Relaxed structures from a DFT study of interstitial N at the (103)[010] symmetric tilt grain boundary in C11b MoSi2

They can include metastable forms and reference structures, such as a clean host or a free molecule. Learned potentials proposed many of the starting structures, and made any amorphous part.

A periodic cell (Mo60NSi120), relaxed in r2SCAN with the first 15 atoms held:
181
Lattice="8.0044 6.1925 0 -8.0044 6.1925 0 0 0 24.2458" pbc="T T T"
Si -2.401 2.335 0
Si 0.8 2.334 0
Mo -4.002 4.344 0
Mo -0.8 4.344 0
Mo 2.401 4.343 0
Mo 5.603 4.344 0
Si -5.603 6.363 0
Si -2.401 6.364 0
Si 0.8 6.364 0
Si 4.002 6.364 0
Si 7.204 6.364 0
Si -4.002 8.527 0
Si -0.8 8.527 0
Si 2.401 8.527 0
Mo 0.8 10.536 0
Mo -0.75 1.858 2.018
Si -2.375 3.913 2.017
Si 0.827 3.912 2.017
Si 4.029 3.913 2.016
Si -7.175 5.993 2.015
Si -3.973 5.993 2.015
Si -0.771 5.993 2.015
Si 2.43 5.993 2.015
Si 5.633 5.994 2.015
Mo -5.553 8.05 2.015
Mo -2.349 8.05 2.015
Mo 4.054 8.049 2.019
Mo 0.853 8.05 2.016
Si -0.773 10.106 2.016
Si 2.43 10.106 2.017
Si 0.83 1.43 4.022
Si -3.968 3.516 4.049
Si -0.77 3.516 4.046
Si 2.434 3.514 4.045
Mo -5.569 5.573 4.03
Mo -2.369 5.572 4.031
Mo 0.835 5.573 4.031
Mo 4.035 5.573 4.036
Si -3.971 7.623 4.022
Si -0.766 7.622 4.019
Si 2.436 7.623 4.024
Si 5.634 7.624 4.025
Si -2.367 9.707 4.042
Si 0.839 9.709 4.041
Mo -0.769 11.767 4.031
Mo 0.827 3.089 6.044
Si -3.968 5.144 6.04
Si -0.765 5.14 6.037
Si 2.433 5.141 6.034
Si 5.642 5.142 6.032
Mo -3.968 9.279 6.044
Mo -0.754 9.281 6.029
Si 0.838 11.337 6.032
Si -0.765 1.037 6.068
Mo -2.37 3.084 6.059
Si -5.572 7.224 6.066
Si -2.36 7.221 6.062
Si 0.832 7.229 6.061
Si 4.037 7.225 6.073
Mo 2.437 9.279 6.054
Si 2.422 2.663 8.046
Si -2.339 8.837 8.026
Si 0.835 8.852 8.048
Si -0.749 10.942 8.046
Si -0.772 2.658 8.062
Si 0.833 4.741 8.071
Si 4.046 4.727 8.052
Si -5.572 4.753 8.082
Si -2.369 4.751 8.084
Mo -7.179 6.795 8.071
Mo -3.97 6.8 8.073
Mo -0.756 6.785 8.069
Mo 2.438 6.798 8.089
Mo 5.622 6.795 8.102
Si 4.034 8.864 8.065
Mo 2.411 4.289 10.028
Mo -2.248 10.426 9.984
Si -2.359 2.289 10.114
Si 0.834 2.278 10.088
Mo -3.947 4.342 10.093
Mo -0.738 4.34 10.094
Si -5.584 6.386 10.096
Si -2.364 6.384 10.094
Si 0.839 6.386 10.112
Si 7.221 6.374 10.118
Si 3.963 6.545 10.072
Si -3.973 8.431 10.089
Si -0.757 8.447 10.087
Si 2.388 8.508 10.113
Mo 0.854 10.535 10.088
N 4.216 5.07 11.106
Mo -0.799 1.865 12.127
Mo 2.409 1.872 12.127
Si -2.399 3.878 12.125
Si 0.811 3.88 12.108
Si -7.222 6.026 12.121
Si -4.005 6.028 12.12
Si -0.803 6.028 12.125
Mo -2.419 8.063 12.128
Mo 0.764 8.082 12.136
Mo 3.971 8.088 12.132
Si -0.845 10.1 12.115
Si 2.384 10.088 12.131
Si 5.557 6.018 12.197
Si 2.305 6.117 12.228
Si 3.977 3.822 12.32
Si -2.434 2.299 14.147
Si 0.772 2.305 14.145
Si -5.64 6.4 14.147
Si -2.434 6.4 14.149
Mo -4.059 4.353 14.158
Mo -0.853 4.351 14.154
Mo 2.353 4.36 14.164
Mo 5.56 4.354 14.204
Si 0.732 6.424 14.185
Si 3.97 6.405 14.17
Si 7.193 6.416 14.176
Si -4.03 8.447 14.204
Si -0.838 8.5 14.153
Si 2.359 8.499 14.159
Mo 0.743 10.546 14.157
Mo 0.769 0.634 16.174
Si -0.837 2.687 16.186
Si 2.361 2.688 16.201
Si -5.638 4.77 16.163
Si -2.437 4.769 16.163
Si 0.755 4.775 16.174
Si 3.966 4.77 16.181
Mo -4.037 6.822 16.179
Mo -0.841 6.822 16.179
Mo 2.361 6.822 16.175
Mo 5.568 6.824 16.178
Si -2.43 8.879 16.209
Si 0.762 8.882 16.192
Si 3.967 8.88 16.187
Si -0.826 10.965 16.178
Si -0.835 1.057 18.182
Mo -2.435 3.109 18.194
Mo 0.765 3.11 18.195
Mo 3.965 3.11 18.201
Si -4.038 5.161 18.211
Si -0.839 5.164 18.212
Si 2.365 5.166 18.214
Si 5.568 5.166 18.215
Si -5.637 7.247 18.185
Si -2.44 7.247 18.187
Si 0.764 7.249 18.184
Si 3.966 7.249 18.181
Mo -0.832 9.303 18.201
Mo 2.366 9.302 18.194
Si 0.768 11.358 18.212
Si 0.768 1.447 20.224
Si -4.036 3.531 20.199
Si -0.836 3.532 20.2
Si 2.366 3.533 20.202
Mo -5.636 5.589 20.215
Mo -2.435 5.589 20.216
Mo 0.766 5.589 20.215
Mo 3.969 5.59 20.215
Mo 7.172 5.59 20.215
Si -4.035 7.639 20.227
Si -0.833 7.639 20.226
Si 2.369 7.64 20.224
Si 5.571 7.639 20.223
Si -2.435 9.725 20.202
Si 0.768 9.725 20.202
Mo -0.853 1.867 22.228
Mo 2.349 1.867 22.228
Si -2.429 3.922 22.23
Si 0.772 3.922 22.23
Si 3.975 3.922 22.23
Si -7.233 6.003 22.232
Si -4.032 6.002 22.232
Si -0.83 6.002 22.232
Si 2.372 6.003 22.232
Si 5.574 6.003 22.232
Mo -2.454 8.059 22.229
Mo 0.748 8.059 22.228
Mo 3.95 8.059 22.228
Si -0.827 10.115 22.23
Si 2.374 10.114 22.231

A periodic cell (Mo60NSi120), relaxed in r2SCAN with the first 15 atoms held:
181
Lattice="8.0044 6.1925 0 -8.0044 6.1925 0 0 0 24.2458" pbc="T T T"
Si -2.401 2.335 0
Si 0.8 2.334 0
Mo -4.002 4.344 0
Mo -0.8 4.344 0
Mo 2.401 4.343 0
Mo 5.603 4.344 0
Si -5.603 6.363 0
Si -2.401 6.364 0
Si 0.8 6.364 0
Si 4.002 6.364 0
Si 7.204 6.364 0
Si -4.002 8.527 0
Si -0.8 8.527 0
Si 2.401 8.527 0
Mo 0.8 10.536 0
Mo -0.802 1.859 2.013
Mo 2.401 1.859 2.011
Si -2.403 3.914 2.015
Si 0.8 3.914 2.014
Si 4.002 3.914 2.014
Si -7.204 5.993 2.013
Si -4.002 5.993 2.013
Si -0.801 5.994 2.013
Si 2.401 5.994 2.013
Si 5.605 5.994 2.012
Mo -2.401 8.051 2.013
Mo 0.8 8.052 2.014
Mo 4.001 8.051 2.014
Si -0.8 10.106 2.015
Si 2.401 10.106 2.016
Si 0.8 1.43 4.016
Si -4.002 3.517 4.043
Si -0.801 3.516 4.039
Si 2.402 3.516 4.04
Mo -5.603 5.575 4.026
Mo -2.401 5.574 4.028
Mo 0.799 5.576 4.026
Mo 4.004 5.576 4.026
Mo 7.204 5.574 4.028
Si -4.002 7.623 4.016
Si -0.8 7.624 4.019
Si 2.401 7.626 4.018
Si 5.603 7.624 4.019
Si -2.4 9.709 4.039
Si 0.801 9.71 4.043
Mo -2.401 3.089 6.048
Mo 0.791 3.085 6.03
Si -4.002 5.144 6.033
Si -0.799 5.143 6.029
Si 2.402 5.144 6.023
Si 5.603 5.143 6.029
Mo -3.992 9.277 6.03
Mo -0.8 9.281 6.048
Mo 2.402 9.288 6.044
Si 0.801 11.336 6.033
Si -0.799 1.034 6.058
Si -5.602 7.224 6.057
Si -2.401 7.226 6.058
Si 0.802 7.229 6.057
Si 4.002 7.229 6.057
Si 2.402 2.647 8.027
Si -0.798 2.661 8.047
Mo 2.403 6.813 8.047
Si -2.402 8.853 8.048
Si -5.602 4.746 8.075
Si -2.399 4.75 8.073
Si 0.816 4.731 8.05
Si 3.99 4.732 8.05
Mo -7.205 6.791 8.069
Mo -3.999 6.792 8.069
Mo -0.799 6.796 8.07
Mo 5.604 6.796 8.07
Si 0.802 8.857 8.051
Si 4.002 8.857 8.051
Si -0.8 10.942 8.073
Mo 2.404 4.262 9.952
Si 0.801 6.386 10.048
Si 4.004 6.386 10.049
Si -2.391 2.273 10.083
Si 0.797 2.259 10.086
Mo -3.993 4.321 10.086
Mo -0.779 4.319 10.092
Si -5.602 6.37 10.085
Si -2.394 6.375 10.09
Si 7.199 6.375 10.091
Si -3.996 8.451 10.087
Si -0.807 8.466 10.084
Si 2.403 8.468 10.083
Mo -2.417 10.512 10.094
Mo 0.798 10.514 10.086
Mo -0.799 1.839 12.121
Si -2.383 3.88 12.12
Si 0.755 3.857 12.094
Si 4.047 3.856 12.094
N 2.401 4.748 12.085
Si -7.21 5.996 12.115
Si -3.995 5.996 12.116
Si -0.775 6.007 12.112
Si 5.578 6.006 12.113
Mo -5.602 7.977 12.101
Mo -2.402 8.031 12.121
Mo 0.78 8.074 12.124
Mo 4.023 8.075 12.124
Si -0.819 10.073 12.12
Si 2.401 10.082 12.116
Si 2.402 6.387 12.495
Si 0.806 2.284 14.134
Mo -0.78 4.339 14.142
Mo 5.578 4.339 14.144
Si -5.604 6.387 14.146
Si -2.406 6.392 14.149
Si 7.207 6.393 14.149
Si -4.009 8.476 14.134
Si -2.385 2.297 14.153
Mo -3.998 4.337 14.161
Si 0.737 6.413 14.242
Si 4.064 6.413 14.242
Si -0.82 8.489 14.153
Si 2.4 8.533 14.202
Mo 0.79 10.529 14.16
Mo 2.4 4.369 14.277
Mo 0.802 0.626 16.17
Si -0.796 2.683 16.192
Si 2.401 2.683 16.211
Si -5.604 4.77 16.17
Si -2.404 4.771 16.17
Si 0.802 4.756 16.203
Si 3.999 4.756 16.203
Mo -4.006 6.818 16.17
Mo -0.811 6.819 16.184
Mo 2.4 6.832 16.215
Mo 5.611 6.819 16.184
Si -2.408 8.876 16.192
Si 0.793 8.879 16.205
Si 4.008 8.88 16.205
Si -0.8 10.964 16.17
Si -0.794 1.054 18.191
Mo -2.399 3.106 18.196
Mo 0.793 3.107 18.209
Mo 4.008 3.106 18.209
Si -4.004 5.164 18.212
Si -0.804 5.163 18.222
Si 2.401 5.164 18.23
Si 5.606 5.163 18.222
Si -5.603 7.244 18.187
Si -2.409 7.246 18.191
Si 0.799 7.25 18.198
Si 4.002 7.249 18.197
Mo -0.804 9.299 18.197
Mo 2.401 9.306 18.203
Si 0.801 11.356 18.212
Si 0.802 1.445 20.231
Si -4.003 3.532 20.203
Si -0.802 3.531 20.209
Si 2.401 3.531 20.207
Mo -5.603 5.589 20.218
Mo -2.403 5.588 20.218
Mo 0.797 5.589 20.222
Mo 4.005 5.589 20.222
Mo 7.206 5.587 20.218
Si -4.004 7.638 20.231
Si -0.803 7.638 20.229
Si 2.401 7.64 20.23
Si 5.605 7.638 20.228
Si -2.401 9.723 20.209
Si 0.8 9.724 20.203
Mo -0.801 1.867 22.23
Mo 2.401 1.867 22.232
Si -2.402 3.922 22.233
Si 0.801 3.923 22.234
Si 4.003 3.923 22.234
Si -7.203 6.001 22.234
Si -4.003 6.001 22.235
Si -0.802 6.003 22.236
Si 2.401 6.003 22.235
Si 5.605 6.003 22.236
Mo -2.402 8.059 22.231
Mo 0.8 8.059 22.229
Mo 4.002 8.059 22.23
Si -0.8 10.115 22.233
Si 2.401 10.115 22.232

A periodic cell (Mo60NSi120), relaxed in r2SCAN with the first 15 atoms held:
181
Lattice="8.0044 6.1925 0 -8.0044 6.1925 0 0 0 24.2458" pbc="T T T"
Si -2.401 2.335 0
Si 0.8 2.334 0
Mo -4.002 4.344 0
Mo -0.8 4.344 0
Mo 2.401 4.343 0
Mo 5.603 4.344 0
Si -5.603 6.363 0
Si -2.401 6.364 0
Si 0.8 6.364 0
Si 4.002 6.364 0
Si 7.204 6.364 0
Si -4.002 8.527 0
Si -0.8 8.527 0
Si 2.401 8.527 0
Mo 0.8 10.536 0
Mo -0.805 1.866 2.016
Mo 2.397 1.867 2.014
Si -2.405 3.922 2.013
Si 0.798 3.922 2.012
Si 4 3.922 2.012
Si -7.205 6.001 2.011
Si -4.005 6.001 2.011
Si -0.804 6.002 2.01
Si 2.4 6.003 2.01
Si 5.603 6.002 2.01
Mo -2.406 8.059 2.016
Mo 0.796 8.059 2.016
Mo 3.998 8.059 2.016
Si -0.802 10.114 2.013
Si 2.399 10.114 2.014
Si 0.8 1.445 4.015
Si -4.004 3.531 4.043
Si -0.803 3.531 4.037
Si 2.4 3.531 4.039
Mo -5.605 5.589 4.028
Mo -2.405 5.587 4.028
Mo 0.796 5.589 4.024
Mo 4.003 5.588 4.024
Mo 7.204 5.587 4.028
Si -4.006 7.637 4.015
Si -0.804 7.638 4.018
Si 2.4 7.639 4.016
Si 5.603 7.638 4.017
Si -2.402 9.723 4.037
Si 0.799 9.724 4.043
Mo -2.399 3.106 6.05
Mo 0.793 3.106 6.037
Mo 4.008 3.106 6.037
Si -4.004 5.163 6.034
Si -0.805 5.162 6.024
Si 2.4 5.164 6.016
Si 5.605 5.162 6.024
Si 0.799 7.249 6.048
Si 4.002 7.249 6.048
Mo -0.805 9.298 6.05
Mo 2.4 9.306 6.043
Si 0.8 11.356 6.034
Si -0.794 1.054 6.055
Si -5.604 7.244 6.059
Si -2.409 7.246 6.055
Si 2.401 2.682 8.035
Si 0.803 4.756 8.043
Si 3.999 4.756 8.043
Mo 2.401 6.831 8.031
Si 0.793 8.879 8.041
Si 4.008 8.879 8.041
Mo 0.803 0.626 8.076
Si -0.796 2.683 8.053
Si -5.603 4.77 8.076
Si -2.403 4.771 8.076
Mo -4.005 6.818 8.076
Mo -0.81 6.819 8.062
Mo 5.612 6.819 8.062
Si -2.407 8.876 8.054
Si -0.799 10.964 8.076
Mo 2.402 4.368 9.97
Si 0.738 6.413 10.004
Si 4.064 6.413 10.004
Si 2.402 8.533 10.044
Si -2.383 2.298 10.093
Si 0.807 2.283 10.111
Mo -3.994 4.337 10.086
Mo -0.777 4.339 10.103
Mo 5.581 4.339 10.103
Si -5.603 6.388 10.099
Si -2.405 6.393 10.097
Si 7.208 6.392 10.097
Si -4.008 8.476 10.112
Si -0.817 8.49 10.093
Mo 0.794 10.529 10.086
Si 2.402 6.387 11.751
Mo -0.799 1.839 12.125
Si -2.383 3.881 12.126
Si -7.21 5.997 12.129
Si -3.995 5.997 12.13
Si -0.775 6.007 12.133
Si 5.579 6.007 12.133
Mo -5.603 7.978 12.144
Mo -2.401 8.031 12.125
Mo 0.78 8.074 12.122
Mo 4.024 8.074 12.122
Si -0.818 10.073 12.126
Si 2.402 10.083 12.13
Si 0.755 3.857 12.152
Si 4.049 3.856 12.152
N 2.402 4.747 12.162
Si -2.392 2.274 14.162
Si 0.796 2.259 14.159
Mo -3.996 4.321 14.16
Mo -0.782 4.32 14.153
Si -5.602 6.37 14.161
Si -2.394 6.375 14.155
Si 0.801 6.387 14.198
Si 4.004 6.386 14.198
Si 7.199 6.375 14.155
Si -3.997 8.451 14.159
Si -0.809 8.466 14.162
Si 2.402 8.469 14.163
Mo -2.418 10.512 14.153
Mo 0.795 10.514 14.16
Mo 2.402 4.263 14.294
Si 2.402 2.648 16.219
Si -0.798 2.661 16.198
Si -5.602 4.746 16.171
Si 0.816 4.732 16.195
Si 3.989 4.732 16.196
Si -2.399 4.75 16.173
Mo -7.205 6.792 16.177
Mo -3.999 6.792 16.176
Mo -0.799 6.796 16.176
Mo 2.402 6.814 16.198
Mo 5.603 6.796 16.176
Si -2.402 8.854 16.198
Si 0.803 8.858 16.195
Si 4.003 8.858 16.195
Si -0.8 10.943 16.173
Si -0.798 1.034 18.188
Mo -2.399 3.089 18.197
Mo 0.792 3.085 18.215
Si -4.001 5.145 18.213
Si -0.798 5.144 18.217
Si 2.403 5.145 18.223
Si 5.604 5.144 18.217
Si -5.601 7.225 18.189
Si -2.4 7.227 18.188
Si 0.803 7.23 18.189
Si 4.003 7.23 18.189
Mo -3.991 9.277 18.216
Mo -0.799 9.282 18.198
Mo 2.403 9.288 18.202
Si 0.802 11.337 18.213
Si 0.802 1.431 20.23
Si -4 3.518 20.202
Si -0.8 3.517 20.207
Si 2.403 3.516 20.206
Mo -5.601 5.575 20.22
Mo -2.399 5.574 20.218
Mo 0.801 5.576 20.22
Mo 4.006 5.576 20.22
Mo 7.206 5.574 20.218
Si -4 7.623 20.23
Si -0.798 7.625 20.227
Si 2.403 7.627 20.228
Si 5.605 7.625 20.227
Si -2.398 9.709 20.207
Si 0.803 9.71 20.202
Mo -0.797 1.859 22.232
Si -2.4 3.914 22.231
Si 0.803 3.915 22.232
Si 4.005 3.915 22.232
Si -7.202 5.993 22.233
Si -4 5.993 22.233
Si -0.8 5.994 22.233
Si 2.403 5.994 22.233
Si 5.606 5.994 22.233
Mo -5.599 8.052 22.235
Mo -2.396 8.051 22.233
Mo 0.804 8.052 22.231
Mo 4.006 8.052 22.231
Si -0.798 10.107 22.231
Si 2.403 10.107 22.23

A periodic cell (Mo60NSi120), relaxed in r2SCAN with the first 15 atoms held:
181
Lattice="8.0044 6.1925 0 -8.0044 6.1925 0 0 0 24.2458" pbc="T T T"
Si -2.401 2.335 0
Si 0.8 2.334 0
Mo -4.002 4.344 0
Mo -0.8 4.344 0
Mo 2.401 4.343 0
Mo 5.603 4.344 0
Si -5.603 6.363 0
Si -2.401 6.364 0
Si 0.8 6.364 0
Si 4.002 6.364 0
Si 7.204 6.364 0
Si -4.002 8.527 0
Si -0.8 8.527 0
Si 2.401 8.527 0
Mo 0.8 10.536 0
Mo -0.803 1.862 2.022
Mo 2.397 1.862 2.017
Si -2.405 3.918 2.016
Si 0.796 3.919 2.01
Si 4.003 3.919 2.01
Si -7.203 5.998 2.016
Si -4.006 5.998 2.016
Si -0.81 6.002 2.006
Si 2.4 6.002 2.002
Si 5.61 6.002 2.006
Mo -2.407 8.055 2.023
Mo 0.794 8.058 2.019
Mo 4 8.058 2.02
Si -0.801 10.111 2.016
Si 2.399 10.109 2.018
Si 0.799 1.435 4.024
Si -0.81 3.522 4.042
Si 2.4 3.517 4.031
Mo -5.604 5.578 4.043
Mo -2.407 5.58 4.035
Mo 0.788 5.586 4.011
Mo 4.012 5.586 4.011
Mo 7.207 5.58 4.035
Si -4.004 7.627 4.024
Si -0.809 7.634 4.023
Si 2.4 7.635 4.018
Si 5.608 7.634 4.023
Si -2.395 9.714 4.042
Si -4.004 3.523 4.054
Si 0.799 9.715 4.054
Si 2.4 5.185 5.918
Mo 0.793 3.111 6.045
Mo 4.008 3.111 6.046
Si -0.817 5.163 6.009
Si 5.617 5.163 6.009
Si -0.792 1.044 6.083
Mo -2.399 3.094 6.065
Si -4.003 5.147 6.05
Si -5.604 7.236 6.066
Si -2.411 7.236 6.082
Si 0.786 7.237 6.062
Si 4.015 7.238 6.062
Mo -0.804 9.286 6.065
Mo 2.401 9.281 6.061
Si 0.799 11.339 6.05
Si 2.401 2.675 8.046
Si 0.702 4.739 8.01
Si 4.101 4.739 8.01
Si -0.799 2.655 8.079
Si -5.603 4.749 8.1
Si -2.41 4.751 8.093
Mo -7.204 6.802 8.096
Mo -4.002 6.802 8.096
Mo -0.787 6.79 8.093
Mo 2.401 6.823 8.063
Mo 5.588 6.791 8.093
Si -2.404 8.846 8.079
Si 0.806 8.847 8.077
Si 3.996 8.848 8.077
Si -0.792 10.944 8.093
N 2.401 4.643 8.6
Si -2.403 2.272 10.116
Si 0.823 2.267 10.13
Mo -3.99 4.33 10.109
Mo -0.779 4.317 10.097
Si -5.603 6.365 10.129
Si -2.397 6.378 10.112
Si 7.2 6.378 10.112
Si -4.023 8.46 10.13
Si -0.798 8.465 10.117
Si 2.402 8.469 10.11
Mo -2.421 10.51 10.097
Mo 0.79 10.523 10.109
Si 0.812 6.39 10.18
Si 3.99 6.39 10.18
Mo 2.402 4.293 10.61
Mo -0.82 1.831 12.143
Si -2.409 3.869 12.141
Si -7.2 6.003 12.147
Si -4.005 6.003 12.147
Si -0.808 6.02 12.145
Si 5.611 6.021 12.145
Mo -2.381 8.023 12.143
Si -0.792 10.061 12.142
Si 2.401 10.073 12.146
Si 0.64 3.821 12.219
Si 4.163 3.821 12.22
Si 2.402 6.171 12.203
Mo -5.602 7.997 12.178
Mo 0.789 8.072 12.154
Mo 4.014 8.072 12.154
Mo 2.402 4.333 14.108
Si -2.406 2.274 14.173
Si 0.788 2.251 14.171
Mo -4 4.328 14.179
Mo -0.807 4.326 14.17
Si -5.602 6.372 14.168
Si -2.403 6.38 14.168
Si 0.789 6.391 14.173
Si 4.015 6.391 14.174
Si 7.207 6.38 14.168
Si -3.989 8.443 14.171
Si -0.795 8.466 14.173
Si 2.402 8.484 14.176
Mo -2.394 10.519 14.171
Mo 0.799 10.521 14.18
Si -0.804 2.668 16.203
Si 2.402 2.676 16.196
Si 0.805 4.743 16.162
Si 3.999 4.743 16.162
Si -5.602 4.753 16.178
Si -2.413 4.758 16.186
Mo -7.2 6.811 16.182
Mo -4.004 6.81 16.182
Mo -0.801 6.8 16.18
Mo 2.402 6.791 16.173
Mo 5.605 6.801 16.18
Si -2.396 8.86 16.203
Si 0.801 8.858 16.202
Si 4.003 8.859 16.202
Si -0.787 10.951 16.186
Si -0.799 1.041 18.189
Mo -2.401 3.094 18.201
Mo 0.802 3.096 18.194
Si -0.797 5.148 18.215
Si 2.403 5.15 18.213
Si 5.602 5.148 18.215
Si -4.003 5.15 18.219
Si -5.602 7.234 18.189
Si -2.399 7.233 18.189
Si 0.803 7.232 18.186
Si 4.002 7.232 18.186
Mo -4.001 9.288 18.194
Mo -0.799 9.286 18.201
Mo 2.403 9.285 18.2
Si 0.804 11.343 18.219
Si 0.803 1.437 20.227
Si -4.001 3.521 20.204
Si -0.799 3.522 20.203
Si 2.403 3.522 20.202
Mo -5.601 5.58 20.217
Mo -2.399 5.579 20.217
Mo 0.802 5.579 20.215
Mo 4.004 5.579 20.215
Mo 7.206 5.579 20.216
Si -4.001 7.63 20.227
Si -0.798 7.628 20.227
Si 2.403 7.629 20.226
Si 5.604 7.628 20.227
Si -2.4 9.714 20.203
Si 0.802 9.713 20.204
Mo -0.796 1.861 22.23
Mo 2.405 1.861 22.229
Si -2.4 3.916 22.231
Si 0.803 3.917 22.23
Si 4.004 3.917 22.23
Si -7.203 5.997 22.233
Si -4 5.997 22.233
Si -0.798 5.997 22.232
Si 2.403 5.997 22.232
Si 5.604 5.997 22.232
Mo -2.398 8.054 22.231
Mo 0.805 8.053 22.229
Mo 4.006 8.053 22.229
Si -0.798 10.109 22.231
Si 2.403 10.109 22.231

A periodic cell (Mo60NSi120), relaxed in r2SCAN with the first 15 atoms held:
181
Lattice="8.0044 6.1925 0 -8.0044 6.1925 0 0 0 24.2458" pbc="T T T"
Si -2.401 2.335 0
Si 0.8 2.334 0
Mo -4.002 4.344 0
Mo -0.8 4.344 0
Mo 2.401 4.343 0
Mo 5.603 4.344 0
Si -5.603 6.363 0
Si -2.401 6.364 0
Si 0.8 6.364 0
Si 4.002 6.364 0
Si 7.204 6.364 0
Si -4.002 8.527 0
Si -0.8 8.527 0
Si 2.401 8.527 0
Mo 0.8 10.536 0
Mo -0.769 1.857 2.014
Si -2.385 3.912 2.016
Si 0.817 3.912 2.015
Si 4.019 3.912 2.016
Si -7.186 5.991 2.014
Si -3.984 5.99 2.014
Si -0.783 5.991 2.014
Si 2.419 5.992 2.014
Si 5.621 5.992 2.014
Mo -5.571 8.049 2.014
Mo -2.369 8.049 2.014
Mo 0.833 8.049 2.014
Mo 4.034 8.048 2.015
Si -0.784 10.105 2.015
Si 2.418 10.104 2.016
Si 0.819 1.428 4.019
Si -3.983 3.515 4.046
Si -0.783 3.514 4.043
Si 2.419 3.511 4.043
Mo -5.585 5.57 4.028
Mo -2.382 5.57 4.028
Mo 0.82 5.571 4.027
Mo 4.021 5.572 4.031
Si -3.984 7.618 4.019
Si -0.783 7.621 4.019
Si 2.42 7.621 4.022
Si 5.62 7.622 4.022
Si -2.381 9.704 4.043
Si 0.821 9.707 4.043
Mo -0.784 11.763 4.028
Mo -2.382 3.084 6.048
Mo 0.813 3.085 6.041
Si -3.983 5.142 6.037
Si -0.78 5.14 6.035
Si 2.416 5.14 6.03
Si 5.626 5.14 6.031
Mo -3.984 9.274 6.034
Mo -0.777 9.277 6.042
Mo 2.418 9.277 6.048
Si 0.818 11.332 6.035
Si -0.772 1.036 6.055
Si -5.589 7.218 6.065
Si -2.377 7.218 6.065
Si 0.81 7.228 6.055
Si 4.021 7.228 6.062
Si 4.019 4.644 8.049
Si 2.4 2.637 8.051
Si -0.789 2.659 8.063
Si 0.81 4.737 8.073
Si -5.586 4.754 8.081
Si -2.381 4.755 8.08
Mo -7.2 6.788 8.065
Mo -3.984 6.794 8.055
Mo -0.768 6.79 8.066
Mo 2.421 6.8 8.076
Mo 5.62 6.799 8.077
Si -2.366 8.83 8.051
Si 0.826 8.852 8.063
Si 4.021 8.879 8.056
Si -0.775 10.929 8.073
Si 4.02 6.248 9.822
Mo 2.37 4.231 10.044
Si 0.786 2.244 10.092
Si -2.394 2.322 10.109
Mo -0.772 4.334 10.093
Mo -3.972 4.375 10.072
Si -5.595 6.387 10.095
Si -2.377 6.388 10.094
Si 0.855 6.363 10.129
Si 7.183 6.363 10.128
Si -3.988 8.44 10.082
Si -0.754 8.437 10.094
Si 2.426 8.517 10.109
Mo -2.321 10.429 10.051
Mo 0.828 10.527 10.093
N 4.007 6.382 11.527
Mo -0.814 1.851 12.133
Si 4.002 3.823 12.102
Si -2.384 3.932 12.139
Si 0.797 3.854 12.108
Si 2.39 5.931 12.137
Si 5.619 5.924 12.142
Si -7.221 6.025 12.127
Si -4.001 6.034 12.128
Si -0.784 6.025 12.125
Mo -5.615 8.036 12.123
Mo -2.389 8.037 12.122
Mo 0.814 8.044 12.134
Si -0.794 10.048 12.108
Si 2.383 10.123 12.142
Mo 4.001 8.304 12.188
Si 0.789 2.3 14.148
Si -4.016 8.485 14.143
Si -0.819 8.492 14.149
Si -2.406 2.324 14.161
Mo -4.03 4.394 14.209
Mo -0.808 4.359 14.157
Mo 2.393 4.364 14.151
Mo 5.562 4.364 14.162
Si -5.623 6.41 14.152
Si -2.412 6.409 14.152
Si 0.792 6.43 14.174
Si 7.18 6.431 14.175
Si 2.378 8.516 14.162
Mo 0.755 10.551 14.156
Si 3.987 6.46 14.27
Mo 0.782 0.637 16.18
Si -0.813 2.699 16.193
Si 2.385 2.691 16.186
Si -5.623 4.784 16.172
Si -2.416 4.782 16.17
Si 0.787 4.781 16.171
Si 3.985 4.777 16.174
Mo -4.019 6.84 16.184
Mo -0.816 6.828 16.18
Mo 2.375 6.838 16.203
Mo 5.594 6.838 16.203
Si -2.419 8.884 16.187
Si 0.778 8.891 16.194
Si 3.984 8.902 16.199
Si -0.821 10.973 16.172
Si -0.813 1.066 18.192
Mo -2.414 3.119 18.205
Mo 0.787 3.116 18.199
Mo 3.984 3.121 18.198
Si -4.021 5.172 18.211
Si -0.818 5.172 18.212
Si 2.383 5.174 18.217
Si 5.584 5.174 18.217
Si -5.62 7.254 18.182
Si -2.422 7.254 18.182
Si 0.776 7.258 18.192
Si 3.983 7.26 18.196
Mo -0.822 9.308 18.2
Mo 2.379 9.311 18.205
Si 0.78 11.364 18.212
Si 0.785 1.452 20.226
Si -4.021 3.538 20.202
Si -0.818 3.537 20.203
Si 2.383 3.537 20.202
Mo -5.621 5.595 20.218
Mo -2.42 5.595 20.218
Mo 0.781 5.593 20.22
Mo 3.984 5.595 20.222
Mo 7.187 5.594 20.22
Si -4.021 7.644 20.224
Si -0.821 7.644 20.226
Si 2.382 7.645 20.228
Si 5.586 7.645 20.228
Si -2.421 9.73 20.202
Si 0.781 9.729 20.203
Mo -0.832 1.869 22.231
Mo 2.369 1.87 22.23
Si -2.417 3.925 22.23
Si 0.784 3.924 22.231
Si 3.986 3.925 22.231
Si -7.221 6.004 22.233
Si -4.02 6.004 22.232
Si -0.818 6.004 22.233
Si 2.384 6.005 22.234
Si 5.586 6.005 22.234
Mo -2.435 8.062 22.231
Mo 0.767 8.062 22.231
Mo 3.969 8.062 22.232
Si -0.817 10.117 22.231
Si 2.385 10.117 22.231
